Relaxed surfaces of Fe2WO6 (Pbcn)

Miller indices refer to the conventional cell with roughly a = 4.6 Å, b = 16.8 Å, c = 5.0 Å. A slab's termination, or an adsorbate's site, needn't be the most stable one. Unless it was free, the lattice is the bulk crystal's, which may come from another functional.

A (010) slab with H added as an adsorbate (16 Fe, 1 H, 48 O and 8 W atoms, net moment 1 μB), relaxed in r2SCAN+U with the first 24 atoms held:
73
Lattice="4.576 4.9772 0 -4.576 4.9772 0 0 0 30.0994" pbc="T T F"
O 1.104 2.774 6.133
O -1.116 4.696 6.133
O 3.463 4.693 6.133
O 1.107 7.748 6.133
Fe -2.296 6.227 6.61
Fe 2.285 6.22 6.61
W -0.008 3.736 7.248
W -0.002 8.709 7.248
O -1.08 2.195 7.593
O -3.503 5.271 7.593
O 1.071 5.271 7.593
O -1.079 7.172 7.594
O 1.009 2.891 8.811
O -1.017 4.573 8.812
O 3.559 4.575 8.811
O 1.009 7.87 8.812
Fe -0.004 1.245 9.251
Fe -0.004 6.222 9.254
Fe -2.293 3.733 9.995
Fe 2.283 3.734 9.989
O -1.276 2.083 10.412
O -3.309 5.384 10.412
O 1.267 5.383 10.411
O -1.276 7.061 10.412
O 1.243 2.83 11.69
O -1.251 4.637 11.689
O 3.324 4.638 11.687
O 1.243 7.806 11.688
W -2.293 6.222 11.909
W 2.284 6.222 11.905
Fe -0.006 8.71 12.846
Fe -0.004 3.734 12.85
O -1.093 2.021 13.112
O -3.492 5.446 13.11
O 1.084 5.446 13.111
O -1.092 6.997 13.112
O 1.09 2.96 14.493
O -1.095 4.505 14.489
O 3.488 4.511 14.483
O 1.081 7.929 14.482
Fe -0.011 1.262 14.751
Fe 0 6.206 14.751
W -2.317 3.743 15.685
W 2.303 3.73 15.692
O -1.25 2.159 15.917
O -3.342 5.316 15.905
O 1.252 5.312 15.913
O -1.24 7.125 15.912
O 1.289 2.89 17.197
O -1.29 4.593 17.183
O 3.319 4.566 17.189
O 1.276 7.874 17.188
Fe -2.27 6.236 17.647
Fe 2.31 6.225 17.602
Fe -0.004 3.756 18.276
Fe -0.02 8.658 18.362
O -0.968 2.088 18.778
O -3.547 5.402 18.836
O 1.021 5.377 18.757
O -1.032 7.054 18.828
O 3.47 4.641 20.015
O 1.081 7.761 19.985
O -0.992 4.616 20.059
O 1.017 2.876 20.215
W -0.075 1.126 20.344
W 0.099 6.18 20.394
H 0.337 3.492 20.555
Fe -2.309 3.742 21.007
Fe 2.496 3.634 21.285
O -1.136 2.165 21.441
O -3.488 5.227 21.491
O 1.192 5.261 21.487
O -0.992 7.043 21.577

A (010) slab with H added as an adsorbate (16 Fe, 1 H, 48 O and 8 W atoms, net moment 1 μB), relaxed in r2SCAN+U with the first 24 atoms held:
73
Lattice="4.576 4.9772 0 -4.576 4.9772 0 0 0 30.0994" pbc="T T F"
O 1.104 2.774 6.133
O -1.116 4.696 6.133
O 3.463 4.693 6.133
O 1.107 7.748 6.133
Fe -2.296 6.227 6.61
Fe 2.285 6.22 6.61
W -0.008 3.736 7.248
W -0.002 8.709 7.248
O -1.08 2.195 7.593
O -3.503 5.271 7.593
O 1.071 5.271 7.593
O -1.079 7.172 7.594
O 1.009 2.891 8.811
O -1.017 4.573 8.812
O 3.559 4.575 8.811
O 1.009 7.87 8.812
Fe -0.004 1.245 9.251
Fe -0.004 6.222 9.254
Fe -2.293 3.733 9.995
Fe 2.283 3.734 9.989
O -1.276 2.083 10.412
O -3.309 5.384 10.412
O 1.267 5.383 10.411
O -1.276 7.061 10.412
O 1.243 2.828 11.69
O -1.252 4.636 11.689
O 3.322 4.636 11.688
O 1.242 7.807 11.691
W -2.293 6.221 11.903
W 2.282 6.223 11.909
Fe -0.003 3.732 12.851
Fe -0.013 8.712 12.851
O -1.091 2.018 13.112
O -3.491 5.445 13.111
O 1.083 5.446 13.109
O -1.093 6.996 13.111
O 1.09 2.958 14.491
O -1.092 4.503 14.484
O 3.492 4.504 14.496
O 1.087 7.93 14.484
Fe 0.007 1.233 14.743
Fe -0.025 6.229 14.747
W -2.286 3.708 15.686
W 2.264 3.756 15.705
O -1.242 2.142 15.91
O -3.321 5.313 15.907
O 1.246 5.327 15.898
O -1.246 7.129 15.917
O 1.275 2.909 17.185
O -1.253 4.569 17.172
O 3.3 4.587 17.209
O 1.281 7.878 17.194
Fe -2.274 6.194 17.531
Fe 2.331 6.25 17.65
Fe 0.022 3.787 18.365
Fe -0.007 8.702 18.355
O -0.965 2.128 18.806
O -3.557 5.388 18.772
O 1.016 5.444 18.786
O -1.116 7.109 18.818
H 2.098 2.537 19.474
O 1.252 2.78 19.981
O -1.008 4.69 19.997
O 1.072 7.788 19.997
O 3.504 4.716 20.107
W 0.001 1.173 20.349
W 0.043 6.235 20.415
Fe -2.241 3.743 20.965
O -0.98 2.278 21.449
Fe 2.314 3.771 21.371
O -3.385 5.264 21.459
O -1.056 7.147 21.528
O 1.116 5.351 21.563

A (010) slab with H added as an adsorbate (16 Fe, 1 H, 48 O and 8 W atoms, net moment 1 μB), relaxed in r2SCAN+U with the first 24 atoms held:
73
Lattice="4.576 4.9772 0 -4.576 4.9772 0 0 0 30.0994" pbc="T T F"
O 1.104 2.774 6.133
O -1.116 4.696 6.133
O 3.463 4.693 6.133
O 1.107 7.748 6.133
Fe -2.296 6.227 6.61
Fe 2.285 6.22 6.61
W -0.008 3.736 7.248
W -0.002 8.709 7.248
O -1.08 2.195 7.593
O -3.503 5.271 7.593
O 1.071 5.271 7.593
O -1.079 7.172 7.594
O 1.009 2.891 8.811
O -1.017 4.573 8.812
O 3.559 4.575 8.811
O 1.009 7.87 8.812
Fe -0.004 1.245 9.251
Fe -0.004 6.222 9.254
Fe -2.293 3.733 9.995
Fe 2.283 3.734 9.989
O -1.276 2.083 10.412
O -3.309 5.384 10.412
O 1.267 5.383 10.411
O -1.276 7.061 10.412
O 1.24 2.829 11.69
O -1.25 4.64 11.691
O 3.328 4.64 11.694
O 1.241 7.805 11.69
W -2.293 6.222 11.902
W 2.288 6.221 11.896
Fe -0.004 3.732 12.849
Fe 0.002 8.711 12.851
O -1.094 2.02 13.113
O 1.084 5.448 13.111
O -3.495 5.452 13.114
O -1.092 6.999 13.111
O 1.08 2.965 14.497
O -1.098 4.509 14.484
O 3.475 4.512 14.496
O 1.078 7.942 14.488
Fe -0.019 1.261 14.746
Fe 0.016 6.209 14.721
W 2.312 3.697 15.698
W -2.302 3.757 15.693
O -1.268 2.156 15.913
O -3.346 5.325 15.908
O 1.228 5.313 15.914
O -1.247 7.121 15.899
O 1.252 2.888 17.202
O -1.285 4.579 17.186
O 3.283 4.561 17.199
O 1.243 7.886 17.183
Fe 2.184 6.198 17.499
Fe -2.317 6.217 17.652
Fe 0.035 3.812 18.341
Fe -0.025 8.694 18.384
O -1.084 2.089 18.764
O -3.592 5.367 18.795
O 1.045 5.381 18.782
O -1.03 7.056 18.786
O -1.059 4.657 19.963
O 1.022 7.764 20.03
O 1.068 2.728 20.078
W -0.173 1.351 20.202
O 3.63 4.653 20.201
W -0.027 6.22 20.387
Fe -2.305 3.739 20.975
Fe 2.252 3.747 21.12
O -1.198 2.228 21.461
O 1.07 5.308 21.496
O -1.18 7.041 21.525
O -3.342 5.325 21.58
H -2.661 5.981 21.831

A (010) slab (16 Fe, 48 O and 8 W atoms), relaxed in r2SCAN+U with the first 24 atoms held:
72
Lattice="4.576 4.9772 0 -4.576 4.9772 0 0 0 30.0994" pbc="T T F"
O 1.104 2.774 6.133
O -1.116 4.696 6.133
O 3.463 4.693 6.133
O 1.107 7.748 6.133
Fe -2.296 6.227 6.61
Fe 2.285 6.22 6.61
W -0.008 3.736 7.248
W -0.002 8.709 7.248
O -1.08 2.195 7.593
O -3.503 5.271 7.593
O 1.071 5.271 7.593
O -1.079 7.172 7.594
O 1.009 2.891 8.811
O -1.017 4.573 8.812
O 3.559 4.575 8.811
O 1.009 7.87 8.812
Fe -0.004 1.245 9.251
Fe -0.004 6.222 9.254
Fe -2.293 3.733 9.995
Fe 2.283 3.734 9.989
O -1.276 2.083 10.412
O -3.309 5.384 10.412
O 1.267 5.383 10.411
O -1.276 7.061 10.412
O 1.24 2.827 11.687
O -1.25 4.64 11.687
O 3.326 4.64 11.687
O 1.241 7.804 11.687
W -2.293 6.223 11.906
W 2.285 6.221 11.906
Fe -0.004 8.71 12.85
Fe -0.005 3.734 12.85
O -1.092 2.019 13.112
O -3.493 5.448 13.112
O 1.083 5.448 13.112
O -1.092 6.996 13.112
O 1.081 2.959 14.484
O -1.094 4.507 14.485
O 3.482 4.506 14.485
O 1.082 7.936 14.485
Fe -0.005 1.243 14.747
Fe -0.005 6.22 14.747
W -2.293 3.732 15.691
W 2.283 3.732 15.691
O -1.251 2.15 15.909
O -3.337 5.314 15.912
O 1.239 5.314 15.91
O -1.251 7.126 15.909
O 1.265 2.893 17.184
O -1.277 4.57 17.185
O 3.299 4.57 17.184
O 1.266 7.87 17.184
Fe -2.295 6.22 17.606
Fe 2.281 6.22 17.606
Fe -0.006 3.732 18.344
Fe -0.006 8.709 18.344
O -1.02 2.082 18.785
O -3.569 5.377 18.788
O 1.008 5.377 18.787
O -1.019 7.06 18.785
O 1.068 2.78 20.002
O -1.082 4.682 20.003
O 3.492 4.682 20.003
O 1.07 7.757 20.002
W -0.009 1.244 20.349
W -0.007 6.22 20.349
Fe -2.298 3.735 20.986
Fe 2.28 3.732 20.986
O -1.118 2.206 21.463
O -3.476 5.26 21.466
O 1.103 5.259 21.464
O -1.116 7.182 21.464
